Relaxed point defects in ScInS3 (Fddd)

Each is one defect in a periodic cell, named by the atoms that it adds and removes. Nearby atoms may have rearranged, and its site needn't be the most stable one. Unless it was free, the lattice is the bulk crystal's, which may come from another functional.

One S vacancy (In12S35Sc12, charge +2), loosely relaxed in r2SCAN:
59
Lattice="10.7857 0 0 5.3928 0 -11.1093 5.3928 11.2287 0" pbc="T T T"
Sc 6.757 0.759 -10.435
S 15.01 0.929 -10.171
Sc 12.107 4.763 -10.166
S 9.255 1.075 -10.07
S 9.497 4.6 -10.087
S 14.727 4.723 -10.146
S 14.923 8.396 -10.146
Sc 17.517 8.43 -10.128
S 9.341 8.486 -10.146
In 14.618 2.796 -8.43
S 12.134 2.934 -8.333
S 12.138 6.525 -8.336
In 9.436 6.566 -8.346
In 14.84 6.568 -8.328
S 17.529 6.623 -8.337
S 17.526 10.242 -8.336
In 9.454 10.302 -8.329
In 14.815 10.302 -8.342
S 12.132 10.582 -8.337
In 9.652 2.795 -8.24
S 4.227 1.074 -6.597
S 14.781 4.601 -6.586
S 9.26 0.928 -6.502
S 9.547 4.721 -6.526
Sc 12.168 4.769 -6.5
S 9.348 8.393 -6.529
Sc 17.538 8.429 -6.544
S 14.927 8.486 -6.524
Sc 6.727 0.75 -6.232
S 6.654 2.742 -4.62
Sc 4.042 2.855 -4.585
S 12.237 2.869 -4.622
S 12.046 6.511 -4.578
S 6.843 6.56 -4.635
Sc 9.44 6.56 -4.602
Sc 14.866 10.247 -4.584
S 17.435 10.246 -4.612
S 12.232 10.271 -4.534
S 9.443 0.824 -2.782
S 4.049 1.046 -2.779
In 12.134 0.954 -2.849
S 4.047 4.637 -2.779
In 6.761 4.668 -2.791
In 12.121 4.666 -2.773
S 9.441 4.772 -2.782
S 9.44 8.338 -2.782
In 6.741 8.361 -2.843
S 14.834 8.469 -2.783
In 6.751 0.949 -2.712
In 12.136 8.37 -2.716
Sc 4.044 2.854 -0.974
S 6.829 6.508 -0.978
Sc 9.434 6.561 -0.964
Sc 14.787 10.246 -0.982
S 6.641 10.272 -1.024
S 12.221 2.746 -0.94
S 6.635 2.868 -0.945
S 12.03 6.563 -0.932
S 12.221 10.248 -0.943

One S vacancy (In12S35Sc12, charge -2), relaxed in r2SCAN:
59
Lattice="10.7857 0 0 5.3928 0 -11.1093 5.3928 11.2287 0" pbc="T T T"
S 9.652 4.848 -10.304
S 15.01 8.283 -10.273
S 14.929 0.862 -10.187
S 14.758 4.742 -10.164
S 9.351 8.426 -10.168
Sc 6.641 0.874 -10.062
Sc 12.179 4.72 -10.136
Sc 17.541 8.393 -10.145
In 9.402 2.542 -8.611
In 14.79 10.576 -8.59
S 12.188 2.89 -8.37
S 6.574 2.676 -8.312
In 14.786 2.798 -8.285
In 9.457 6.534 -8.327
S 12.172 6.491 -8.311
In 14.847 6.596 -8.334
S 17.545 6.617 -8.322
S 17.598 10.215 -8.35
In 9.388 10.283 -8.296
S 11.948 10.345 -8.254
S 9.553 4.677 -6.574
S 14.964 8.577 -6.624
Sc 6.694 0.9 -6.46
Sc 12.113 4.66 -6.539
S 14.714 4.669 -6.468
S 9.321 8.323 -6.473
Sc 17.508 8.448 -6.532
S 4.052 0.984 -6.377
S 9.183 0.938 -6.298
Sc 9.433 6.463 -4.655
Sc 14.808 10.312 -4.658
Sc 4.052 2.809 -4.624
S 6.631 2.771 -4.558
S 12.018 6.477 -4.615
S 6.838 6.579 -4.609
S 17.433 10.242 -4.558
S 12.231 2.854 -4.535
S 12.2 10.316 -4.53
S 4.04 4.712 -2.851
In 6.765 4.675 -2.803
S 9.439 4.685 -2.791
In 12.099 4.668 -2.758
S 9.45 8.289 -2.817
In 6.75 8.399 -2.772
In 12.119 8.392 -2.794
S 14.837 8.481 -2.801
S 9.462 0.819 -2.716
In 6.777 0.935 -2.732
In 12.185 0.92 -2.745
S 4.083 1.131 -2.638
Sc 4.069 3.118 -0.997
S 6.891 6.501 -0.993
Sc 9.48 6.513 -0.96
S 12.079 6.545 -0.99
Sc 14.854 10.214 -0.954
S 12.325 2.718 -0.872
S 6.612 2.864 -0.927
S 12.252 10.216 -0.943
S 6.693 10.326 -0.917

One S vacancy (In12S35Sc12, charge -1, atomic moments summing to 0.7 μB), loosely relaxed in r2SCAN:
59
Lattice="10.7857 0 0 5.3928 0 -11.1093 5.3928 11.2287 0" pbc="T T T"
S 14.892 0.86 -10.175
S 9.601 4.684 -10.221
S 14.98 8.349 -10.234
Sc 6.576 0.888 -10.097
Sc 12.165 4.699 -10.135
S 14.749 4.759 -10.14
S 9.351 8.418 -10.145
Sc 17.531 8.402 -10.139
In 9.478 2.511 -8.539
In 14.852 10.6 -8.504
S 6.676 2.681 -8.35
S 12.194 2.876 -8.359
In 14.833 2.821 -8.311
In 9.426 6.513 -8.327
S 12.139 6.478 -8.322
In 14.815 6.624 -8.328
S 17.525 6.626 -8.32
S 17.601 10.217 -8.341
In 9.424 10.271 -8.29
S 12.035 10.362 -8.298
S 9.543 4.67 -6.567
S 14.953 8.607 -6.635
Sc 6.724 0.914 -6.481
Sc 12.108 4.663 -6.535
S 14.717 4.668 -6.495
S 9.326 8.328 -6.488
Sc 17.513 8.444 -6.521
S 4.096 0.997 -6.438
S 9.222 0.957 -6.264
Sc 4.044 2.813 -4.639
S 6.625 2.768 -4.568
Sc 9.426 6.471 -4.641
S 12.011 6.478 -4.615
S 6.835 6.585 -4.612
S 17.435 10.238 -4.558
Sc 14.815 10.307 -4.629
S 12.229 2.853 -4.548
S 12.206 10.324 -4.549
S 4.042 4.716 -2.868
In 12.179 0.917 -2.759
In 6.774 4.672 -2.809
S 9.442 4.711 -2.768
In 12.097 4.668 -2.759
S 9.435 8.301 -2.807
In 6.74 8.396 -2.767
In 12.107 8.401 -2.8
S 14.836 8.469 -2.796
S 9.454 0.815 -2.706
In 6.776 0.931 -2.74
S 4.077 1.112 -2.687
Sc 4.07 3.087 -1.064
S 6.86 6.486 -0.981
Sc 9.456 6.547 -0.952
S 12.054 6.561 -0.986
Sc 14.838 10.2 -0.966
S 12.328 2.71 -0.886
S 6.612 2.858 -0.938
S 12.243 10.214 -0.949
S 6.676 10.332 -0.917

One Sc vacancy (In12S36Sc11, charge -3), relaxed in r2SCAN:
59
Lattice="10.7857 0 0 5.3928 0 -11.1093 5.3928 11.2287 0" pbc="T T T"
S 14.843 0.876 -10.191
S 9.439 0.998 -10.197
S 9.546 4.675 -10.176
S 14.741 4.75 -10.16
S 9.333 8.433 -10.179
S 14.923 8.353 -10.164
Sc 12.14 4.649 -10.138
Sc 17.521 8.464 -10.13
In 15.043 2.749 -8.479
In 14.621 10.354 -8.483
In 9.33 2.767 -8.428
S 12.125 2.881 -8.354
In 9.434 6.552 -8.351
S 17.539 10.228 -8.351
In 9.552 10.332 -8.424
S 12.141 6.437 -8.32
In 14.833 6.553 -8.291
S 17.522 6.667 -8.319
S 6.794 2.896 -8.086
S 12.089 10.21 -8.088
Sc 6.748 0.939 -6.566
S 14.731 4.583 -6.57
S 14.94 8.521 -6.571
S 9.34 0.864 -6.547
S 4.151 1.007 -6.547
Sc 12.145 4.593 -6.531
S 9.556 4.728 -6.53
S 9.329 8.372 -6.527
Sc 17.53 8.518 -6.53
Sc 4.054 2.781 -4.62
S 12.259 2.809 -4.624
Sc 9.438 6.545 -4.642
S 12.045 6.454 -4.577
S 6.835 6.655 -4.572
Sc 14.825 10.317 -4.618
S 17.408 10.299 -4.636
S 6.645 2.709 -4.529
S 12.231 10.389 -4.531
S 9.456 0.873 -2.782
S 4.021 1.003 -2.779
S 4.079 4.571 -2.801
In 12.168 4.634 -2.762
In 6.725 4.681 -2.803
S 9.406 4.764 -2.815
S 9.467 8.331 -2.813
In 12.154 8.42 -2.803
In 6.721 8.486 -2.761
S 14.798 8.533 -2.796
In 6.735 0.934 -2.684
In 12.128 0.936 -2.635
S 6.617 2.876 -0.953
S 12.213 2.869 -0.993
S 6.863 6.488 -0.965
Sc 9.446 6.544 -0.997
S 12.027 6.621 -0.959
S 6.674 10.239 -0.981
S 12.263 10.227 -0.954
Sc 3.979 2.748 -0.912
Sc 14.907 10.358 -0.911

One Sc vacancy (In12S36Sc11, charge -2, atomic moments summing to 0.6 μB), relaxed in r2SCAN:
59
Lattice="10.7857 0 0 5.3928 0 -11.1093 5.3928 11.2287 0" pbc="T T T"
S 14.753 0.88 -10.176
S 9.53 0.997 -10.176
S 9.551 4.655 -10.152
Sc 12.146 4.683 -10.153
S 14.743 4.744 -10.162
S 9.328 8.45 -10.154
S 14.922 8.362 -10.163
Sc 17.517 8.429 -10.151
In 14.944 2.741 -8.457
In 14.707 10.363 -8.462
In 9.474 2.748 -8.387
In 9.433 6.552 -8.358
In 9.403 10.354 -8.387
S 6.796 2.575 -8.314
S 12.153 2.908 -8.335
S 12.143 6.47 -8.315
In 14.832 6.553 -8.314
S 17.521 6.636 -8.316
S 17.512 10.2 -8.335
S 12.08 10.53 -8.317
S 14.767 4.583 -6.579
S 14.905 8.52 -6.583
S 9.339 0.869 -6.517
S 4.149 1 -6.517
Sc 12.163 4.636 -6.51
S 9.549 4.718 -6.543
S 9.337 8.381 -6.54
Sc 17.515 8.474 -6.512
Sc 6.749 0.937 -6.423
Sc 4.039 2.792 -4.603
S 6.644 2.756 -4.561
S 12.254 2.817 -4.638
S 12.044 6.45 -4.561
Sc 9.437 6.546 -4.631
S 6.834 6.658 -4.564
S 12.227 10.344 -4.561
Sc 14.834 10.302 -4.601
S 17.409 10.289 -4.638
S 9.435 0.866 -2.784
S 4.052 1.007 -2.779
S 4.077 4.576 -2.79
In 12.154 4.614 -2.753
In 6.713 4.706 -2.775
S 9.401 4.773 -2.811
S 9.48 8.325 -2.812
In 12.171 8.404 -2.772
In 6.745 8.495 -2.753
S 14.806 8.528 -2.784
In 6.742 0.935 -2.706
In 12.134 0.942 -2.66
S 12.212 2.846 -0.992
S 6.625 2.884 -0.966
Sc 9.441 6.546 -0.989
S 12.259 10.224 -0.96
S 6.671 10.264 -0.997
Sc 3.985 2.744 -0.903
S 6.858 6.506 -0.938
S 12.023 6.601 -0.94
Sc 14.899 10.358 -0.902

One In vacancy (In11S36Sc12, charge -3), relaxed in r2SCAN:
59
Lattice="10.7857 0 0 5.3928 0 -11.1093 5.3928 11.2287 0" pbc="T T T"
Sc 6.742 0.938 -10.164
Sc 12.095 4.638 -10.201
S 14.72 4.736 -10.155
S 14.941 8.365 -10.158
Sc 17.562 8.471 -10.201
S 14.935 0.9 -10.132
S 9.336 0.97 -10.13
S 9.509 4.621 -10.144
S 9.363 8.481 -10.143
In 9.434 6.549 -8.382
S 12.122 6.475 -8.357
S 17.538 6.625 -8.359
S 6.74 2.692 -8.312
In 9.407 2.817 -8.314
In 14.848 2.818 -8.341
S 12.124 2.898 -8.317
In 14.832 6.551 -8.323
S 17.541 10.203 -8.316
In 9.472 10.285 -8.313
In 14.81 10.279 -8.34
S 12.14 10.406 -8.315
S 9.348 0.893 -6.528
S 4.134 0.978 -6.528
S 9.532 4.746 -6.521
Sc 12.134 4.712 -6.5
S 14.707 4.65 -6.54
S 9.344 8.353 -6.523
S 14.952 8.448 -6.538
Sc 17.528 8.391 -6.5
Sc 6.741 0.938 -6.331
S 6.551 2.863 -4.716
S 12.323 10.243 -4.719
Sc 4.063 2.756 -4.57
S 12.225 2.921 -4.631
Sc 9.437 6.546 -4.594
S 12.022 6.526 -4.578
S 6.857 6.578 -4.578
S 17.435 10.185 -4.634
Sc 14.809 10.346 -4.569
S 9.601 0.902 -2.819
In 12.136 0.936 -2.75
S 3.885 0.969 -2.821
In 6.804 4.49 -2.793
S 4.047 4.567 -2.761
In 12.185 4.684 -2.76
S 9.466 4.753 -2.78
S 9.412 8.346 -2.782
In 6.7 8.421 -2.763
S 14.829 8.533 -2.765
In 12.08 8.61 -2.796
Sc 4.119 2.699 -1.021
S 6.858 6.456 -1.019
Sc 9.439 6.548 -0.969
S 12.019 6.645 -1.016
Sc 14.764 10.392 -1.02
S 12.263 2.805 -0.897
S 6.632 2.857 -0.878
S 12.248 10.246 -0.883
S 6.619 10.294 -0.9

One In vacancy (In11S36Sc12, charge -2, atomic moments summing to 0.6 μB), relaxed in r2SCAN:
59
Lattice="10.7857 0 0 5.3928 0 -11.1093 5.3928 11.2287 0" pbc="T T T"
Sc 6.741 0.931 -10.164
S 9.514 4.62 -10.152
Sc 12.1 4.635 -10.197
S 14.723 4.731 -10.154
S 14.943 8.368 -10.152
Sc 17.56 8.467 -10.204
S 14.937 0.902 -10.14
S 9.334 0.976 -10.134
S 9.36 8.476 -10.142
In 14.828 2.813 -8.356
In 9.44 6.545 -8.384
S 12.136 6.475 -8.353
S 17.537 6.628 -8.352
In 14.821 10.285 -8.355
S 6.734 2.716 -8.318
In 9.415 2.821 -8.322
S 12.125 2.902 -8.314
In 14.839 6.548 -8.328
S 17.537 10.196 -8.319
In 9.46 10.284 -8.324
S 12.14 10.38 -8.33
S 9.348 0.895 -6.537
S 4.133 0.979 -6.536
S 14.727 4.633 -6.529
S 9.532 4.744 -6.52
Sc 12.138 4.72 -6.504
S 9.342 8.353 -6.526
Sc 17.525 8.388 -6.505
S 14.937 8.462 -6.536
Sc 6.745 0.919 -6.418
S 6.569 2.781 -4.674
S 12.31 10.308 -4.686
Sc 3.993 2.751 -4.576
S 12.193 2.936 -4.629
Sc 9.437 6.549 -4.599
S 12.026 6.547 -4.573
S 6.85 6.556 -4.58
S 17.462 10.171 -4.616
Sc 14.865 10.355 -4.581
S 9.59 0.898 -2.828
S 3.905 0.974 -2.832
In 6.817 4.525 -2.757
S 4.061 4.561 -2.774
S 9.47 4.761 -2.779
S 9.411 8.341 -2.781
S 14.821 8.547 -2.777
In 12.064 8.591 -2.756
In 12.136 0.94 -2.747
In 12.2 4.695 -2.748
In 6.688 8.402 -2.745
Sc 4.12 2.706 -1.018
S 6.856 6.475 -0.993
Sc 9.439 6.55 -0.957
S 12.02 6.624 -0.998
Sc 14.758 10.392 -1.015
S 12.263 2.801 -0.898
S 6.638 2.853 -0.892
S 6.613 10.304 -0.911
S 12.238 10.258 -0.885

One interstitial S atom (In12S37Sc12, charge -2), loosely relaxed in r2SCAN:
61
Lattice="10.7857 0 0 5.3928 0 -11.1093 5.3928 11.2287 0" pbc="T T T"
S 11.753 9.357 -10.701
Sc 6.747 0.61 -10.163
Sc 12.109 4.711 -10.182
S 14.705 4.707 -10.171
Sc 17.412 8.454 -10.163
S 14.941 0.821 -10.093
S 9.345 0.899 -10.12
S 9.529 4.592 -10.13
S 14.867 8.346 -10.127
S 9.103 8.371 -9.976
S 6.766 2.621 -8.383
In 14.896 2.783 -8.369
S 12.103 6.529 -8.381
S 17.448 6.556 -8.365
In 9.456 2.751 -8.32
S 12.153 2.927 -8.338
In 9.353 6.475 -8.306
In 14.803 6.52 -8.331
S 17.456 10.184 -8.311
In 14.802 10.266 -8.253
In 9.43 10.278 -8.218
S 12.113 10.358 -7.984
S 14.762 4.629 -6.553
Sc 12.165 4.779 -6.572
S 9.347 0.897 -6.452
S 4.132 1.021 -6.462
S 9.552 4.696 -6.492
S 9.268 8.327 -6.479
Sc 17.446 8.322 -6.544
S 14.852 8.392 -6.495
Sc 6.753 1.026 -6.413
S 17.365 10.182 -4.847
S 12.316 3.032 -4.708
Sc 4.124 2.841 -4.565
S 6.712 2.842 -4.582
S 6.876 6.534 -4.612
Sc 9.47 6.538 -4.584
S 12.232 10.316 -4.576
S 12.059 6.501 -4.548
Sc 14.816 10.237 -4.545
In 12.045 1.128 -3.12
In 6.813 8.483 -2.952
S 4.186 1.034 -2.793
S 9.469 4.743 -2.771
S 9.476 8.326 -2.773
In 12.189 8.447 -2.766
S 9.385 0.776 -2.706
In 6.797 0.926 -2.724
S 4.071 4.599 -2.735
In 6.755 4.665 -2.731
In 12.165 4.668 -2.668
S 14.909 8.434 -2.748
S 6.799 10.591 -1.365
S 6.854 6.523 -1.003
Sc 9.427 6.533 -0.952
Sc 4.031 2.738 -0.947
S 12.285 2.759 -0.938
S 6.651 2.865 -0.883
S 12.016 6.611 -0.942
S 12.35 10.198 -0.911
Sc 15.068 10.128 -0.832

One interstitial S atom (In12S37Sc12, charge -1, atomic moments summing to 0.7 μB), loosely relaxed in r2SCAN:
61
Lattice="10.7857 0 0 5.3928 0 -11.1093 5.3928 11.2287 0" pbc="T T T"
S 11.757 9.411 -10.75
Sc 12.1 4.702 -10.184
S 14.698 4.713 -10.177
Sc 17.426 8.464 -10.157
Sc 6.756 0.658 -10.119
S 14.954 0.819 -10.099
S 9.344 0.898 -10.117
S 9.515 4.585 -10.133
S 14.882 8.358 -10.113
S 9.126 8.39 -9.993
S 6.767 2.636 -8.373
In 14.885 2.798 -8.375
S 12.096 6.495 -8.361
S 17.448 6.595 -8.354
In 9.471 2.748 -8.317
S 12.155 2.929 -8.341
In 9.342 6.486 -8.313
In 14.811 6.517 -8.322
S 17.46 10.209 -8.318
In 9.412 10.28 -8.215
In 14.801 10.272 -8.242
S 12.115 10.357 -7.996
Sc 12.171 4.752 -6.554
S 4.141 1.027 -6.482
S 14.761 4.631 -6.548
S 9.563 4.705 -6.511
S 9.283 8.334 -6.472
S 14.884 8.406 -6.478
Sc 17.477 8.373 -6.542
S 9.352 0.903 -6.446
Sc 6.76 1.021 -6.423
S 17.387 10.243 -4.78
S 12.286 2.991 -4.673
Sc 4.087 2.832 -4.572
S 6.68 2.798 -4.559
S 6.874 6.526 -4.642
Sc 9.476 6.525 -4.588
S 12.067 6.506 -4.566
Sc 14.819 10.231 -4.557
S 12.235 10.333 -4.542
In 11.95 1.144 -3.055
In 6.805 8.428 -2.978
S 4.109 1.029 -2.804
S 9.464 4.741 -2.764
S 9.478 8.311 -2.789
In 12.176 8.43 -2.772
S 14.925 8.436 -2.751
S 9.414 0.767 -2.712
In 6.737 0.921 -2.71
S 4.059 4.589 -2.732
In 6.752 4.657 -2.748
In 12.17 4.695 -2.69
S 6.952 10.48 -1.343
S 12.241 2.73 -0.978
S 6.864 6.509 -1.015
Sc 9.445 6.536 -0.954
Sc 4.018 2.736 -0.947
S 6.633 2.851 -0.906
S 12.032 6.611 -0.939
Sc 15.062 10.141 -0.854
S 12.368 10.208 -0.932

One interstitial Sc atom (In12S36Sc13, charge +3), relaxed in r2SCAN:
61
Lattice="10.7857 0 0 5.3928 0 -11.1093 5.3928 11.2287 0" pbc="T T T"
Sc 6.739 1.023 -10.175
Sc 12.13 4.599 -10.177
Sc 12.119 8.425 -10.153
Sc 17.514 8.427 -10.211
S 14.935 0.865 -10.129
S 9.339 0.988 -10.134
S 9.532 4.628 -10.138
S 14.723 4.752 -10.123
S 14.82 8.371 -10.141
S 9.445 8.48 -10.14
S 12.11 6.536 -8.391
S 17.511 6.658 -8.393
S 17.546 10.191 -8.392
S 12.163 10.313 -8.392
S 6.746 2.702 -8.306
In 9.444 2.809 -8.299
In 14.833 2.805 -8.346
S 12.139 2.917 -8.305
In 9.33 6.459 -8.298
In 14.889 6.505 -8.251
In 14.935 10.378 -8.297
In 9.383 10.347 -8.249
S 9.324 8.355 -6.551
Sc 6.741 0.944 -6.469
S 9.332 0.909 -6.484
S 4.153 0.987 -6.498
S 14.721 4.63 -6.504
S 9.543 4.703 -6.481
Sc 12.134 4.679 -6.471
Sc 17.525 8.427 -6.531
S 14.939 8.487 -6.544
S 6.642 2.722 -4.614
Sc 4.044 2.812 -4.576
S 12.232 2.9 -4.617
S 12.027 6.521 -4.59
S 6.817 6.558 -4.622
Sc 9.431 6.552 -4.584
S 12.24 10.326 -4.601
Sc 14.83 10.288 -4.584
S 17.446 10.288 -4.621
In 12.149 0.982 -2.89
In 6.73 4.642 -2.885
In 6.741 8.422 -2.885
In 6.726 0.916 -2.779
S 9.49 0.874 -2.785
S 4.03 1.006 -2.77
S 4.069 4.611 -2.764
S 9.389 4.745 -2.782
In 12.161 4.698 -2.774
S 9.406 8.335 -2.765
In 12.131 8.429 -2.815
S 14.869 8.509 -2.765
S 12.22 2.728 -1.009
Sc 4.043 2.802 -0.957
S 6.652 2.889 -1.012
Sc 9.473 6.497 -0.996
S 12.045 6.611 -0.967
S 12.223 10.241 -0.964
Sc 14.798 10.347 -1
S 6.843 6.597 -0.866
S 6.642 10.254 -0.869

One interstitial In atom (In13S36Sc12, charge +3), relaxed in r2SCAN:
61
Lattice="10.7857 0 0 5.3928 0 -11.1093 5.3928 11.2287 0" pbc="T T T"
Sc 6.734 1.042 -10.175
Sc 12.136 4.576 -10.18
Sc 17.518 8.428 -10.209
S 14.933 0.874 -10.13
S 9.334 0.987 -10.142
S 9.538 4.626 -10.146
S 14.726 4.74 -10.122
In 12.128 8.425 -10.142
S 14.848 8.364 -10.124
S 9.415 8.482 -10.122
S 12.112 6.526 -8.399
S 17.513 6.659 -8.382
S 17.541 10.195 -8.383
S 12.165 10.311 -8.398
S 6.745 2.711 -8.305
In 9.444 2.808 -8.305
In 14.832 2.804 -8.339
S 12.139 2.906 -8.305
In 9.333 6.459 -8.297
In 14.93 10.376 -8.293
In 14.892 6.501 -8.248
In 9.379 10.349 -8.25
S 9.334 0.913 -6.486
S 4.157 0.984 -6.496
Sc 6.746 0.956 -6.459
S 14.718 4.632 -6.502
S 9.541 4.7 -6.482
Sc 12.129 4.673 -6.463
S 9.328 8.358 -6.546
Sc 17.526 8.43 -6.527
S 14.935 8.485 -6.536
S 6.643 2.726 -4.619
Sc 4.041 2.813 -4.58
S 12.23 2.9 -4.62
S 12.027 6.519 -4.593
S 6.817 6.563 -4.616
Sc 9.43 6.559 -4.591
S 12.239 10.33 -4.606
Sc 14.831 10.28 -4.591
S 17.446 10.288 -4.616
In 12.15 0.98 -2.894
In 6.726 4.648 -2.889
In 6.743 8.426 -2.873
In 6.72 0.914 -2.782
S 9.487 0.873 -2.792
S 4.026 1.009 -2.777
S 4.074 4.612 -2.77
S 9.393 4.744 -2.79
In 12.168 4.702 -2.777
S 9.418 8.328 -2.756
In 12.131 8.43 -2.813
S 14.857 8.513 -2.758
S 12.218 2.732 -1.009
Sc 4.042 2.803 -0.959
S 6.652 2.883 -1.014
Sc 9.481 6.479 -0.997
S 12.052 6.604 -0.969
S 12.215 10.248 -0.967
Sc 14.789 10.36 -1.003
S 6.847 6.601 -0.878
S 6.635 10.255 -0.886

One interstitial In atom (In13S36Sc12, charge +1), relaxed in r2SCAN:
61
Lattice="10.7857 0 0 5.3928 0 -11.1093 5.3928 11.2287 0" pbc="T T T"
Sc 6.715 1.085 -10.169
Sc 12.16 4.53 -10.173
In 12.139 8.42 -10.158
Sc 17.532 8.425 -10.196
S 14.909 0.91 -10.131
S 9.313 1 -10.141
S 9.559 4.617 -10.143
S 14.75 4.708 -10.13
S 14.94 8.343 -10.139
S 9.338 8.51 -10.132
S 12.126 6.399 -8.363
S 17.529 6.645 -8.356
S 17.531 10.211 -8.362
S 12.149 10.431 -8.374
S 6.739 2.769 -8.301
In 9.435 2.81 -8.305
S 12.134 2.849 -8.301
In 14.827 2.805 -8.32
In 9.37 6.483 -8.321
In 14.886 6.499 -8.271
In 9.385 10.357 -8.272
In 14.908 10.362 -8.319
S 9.35 8.372 -6.559
S 14.931 8.482 -6.552
S 9.339 0.911 -6.493
S 4.156 0.986 -6.487
Sc 6.751 0.98 -6.46
Sc 12.12 4.636 -6.451
S 14.715 4.63 -6.496
S 9.53 4.703 -6.49
Sc 17.537 8.433 -6.518
Sc 4.044 2.821 -4.566
S 6.636 2.764 -4.607
S 12.246 2.848 -4.612
S 12.049 6.526 -4.639
S 6.848 6.6 -4.636
Sc 9.447 6.561 -4.598
S 12.211 10.333 -4.633
Sc 14.808 10.28 -4.597
S 17.405 10.263 -4.614
In 6.714 0.917 -2.792
S 9.414 0.878 -2.803
In 12.124 0.941 -2.829
S 4.036 1.011 -2.776
S 4.056 4.623 -2.766
In 6.765 4.673 -2.828
S 9.484 4.74 -2.802
In 12.177 4.704 -2.799
S 9.449 8.322 -2.766
In 6.731 8.417 -2.833
In 12.124 8.426 -2.808
S 14.806 8.524 -2.766
Sc 4.041 2.809 -0.971
S 6.634 2.829 -0.986
S 12.227 2.761 -1.001
Sc 9.496 6.484 -0.991
S 12.061 6.603 -0.962
S 12.2 10.247 -0.965
Sc 14.771 10.358 -0.995
S 6.868 6.506 -0.927
S 6.604 10.331 -0.926

S in place of one Sc atom (In12S37Sc11, charge +1), loosely relaxed in r2SCAN:
60
Lattice="10.7857 0 0 5.3928 0 -11.1093 5.3928 11.2287 0" pbc="T T T"
Sc 12.133 4.722 -10.177
S 14.73 4.718 -10.163
S 14.931 8.389 -10.167
Sc 17.524 8.391 -10.177
S 15.079 0.882 -10.097
S 9.198 0.998 -10.091
S 9.537 4.619 -10.132
S 9.34 8.489 -10.13
S 6.714 0.941 -9.8
S 6.714 2.609 -8.48
S 12.142 10.504 -8.48
In 14.745 2.812 -8.361
S 12.151 2.889 -8.355
In 9.438 6.552 -8.365
In 14.837 6.554 -8.351
S 17.519 10.225 -8.355
In 14.914 10.298 -8.373
In 9.564 2.805 -8.295
S 12.139 6.482 -8.321
S 17.525 6.625 -8.32
In 9.316 10.297 -8.287
S 14.76 4.621 -6.551
S 14.901 8.49 -6.557
S 9.3 0.892 -6.538
S 4.169 0.984 -6.531
S 9.528 4.72 -6.536
Sc 12.148 4.693 -6.495
S 9.345 8.382 -6.534
Sc 17.514 8.423 -6.5
Sc 6.735 0.939 -6.335
Sc 4.023 2.82 -4.6
S 6.649 2.791 -4.634
S 12.238 2.827 -4.628
Sc 9.436 6.544 -4.586
S 12.031 6.472 -4.575
S 6.844 6.639 -4.579
S 12.223 10.32 -4.632
Sc 14.847 10.288 -4.608
S 17.42 10.282 -4.629
S 9.407 0.834 -2.78
In 6.752 0.944 -2.752
S 4.086 1.039 -2.783
S 4.073 4.627 -2.812
In 12.099 4.637 -2.761
In 6.719 4.714 -2.763
S 9.397 4.754 -2.789
S 9.485 8.344 -2.792
In 12.152 8.403 -2.757
In 6.79 8.472 -2.765
S 14.807 8.476 -2.828
In 12.142 0.939 -2.731
S 12.229 2.816 -1.003
Sc 4.003 2.86 -1.003
S 6.614 2.857 -0.953
Sc 9.436 6.547 -0.975
Sc 14.879 10.222 -1.014
S 6.654 10.29 -1.003
S 6.839 6.524 -0.939
S 12.031 6.587 -0.939
S 12.268 10.256 -0.945

S in place of one Sc atom (In12S37Sc11, charge -1), loosely relaxed in r2SCAN:
60
Lattice="10.7857 0 0 5.3928 0 -11.1093 5.3928 11.2287 0" pbc="T T T"
S 9.559 4.678 -10.159
Sc 12.175 4.656 -10.166
S 14.778 4.78 -10.167
S 14.949 8.423 -10.184
Sc 17.536 8.416 -10.209
S 15.087 0.884 -10.089
S 9.343 1.056 -10.11
S 9.36 8.527 -10.12
S 6.382 0.72 -9.931
In 9.074 2.869 -8.403
S 12.247 2.873 -8.382
In 9.468 6.566 -8.368
S 17.527 6.691 -8.359
S 17.548 10.248 -8.396
In 14.889 10.41 -8.441
S 12.044 10.526 -8.406
In 14.876 2.897 -8.294
S 12.143 6.456 -8.336
In 14.826 6.578 -8.348
In 9.323 10.295 -8.203
S 6.663 3.191 -7.825
S 9.582 4.721 -6.558
S 14.899 8.555 -6.636
S 9.318 0.926 -6.54
S 4.167 0.999 -6.488
Sc 6.751 1.127 -6.45
Sc 12.162 4.6 -6.543
S 9.344 8.364 -6.515
Sc 17.509 8.465 -6.536
S 14.723 4.721 -6.44
S 17.399 10.315 -4.766
S 6.839 6.581 -4.653
Sc 14.817 10.333 -4.669
Sc 4.022 2.834 -4.578
S 12.253 2.796 -4.622
S 12.03 6.431 -4.601
Sc 9.455 6.484 -4.622
S 12.226 10.368 -4.638
S 6.651 2.74 -4.461
In 6.788 8.427 -2.963
S 9.495 8.316 -2.855
In 12.143 8.41 -2.869
S 14.772 8.448 -2.922
S 9.457 0.806 -2.767
S 4.044 1.012 -2.766
S 4.068 4.59 -2.757
In 12.112 4.615 -2.766
S 9.4 4.752 -2.785
In 6.751 0.905 -2.709
In 12.166 0.884 -2.712
In 6.708 4.678 -2.716
S 6.701 10.075 -1.176
Sc 14.936 10.128 -1.077
S 12.219 2.806 -1.019
S 6.853 6.498 -0.963
Sc 9.431 6.569 -0.984
S 12.032 6.623 -0.992
S 12.314 10.238 -0.982
Sc 4.002 2.774 -0.929
S 6.629 2.822 -0.907
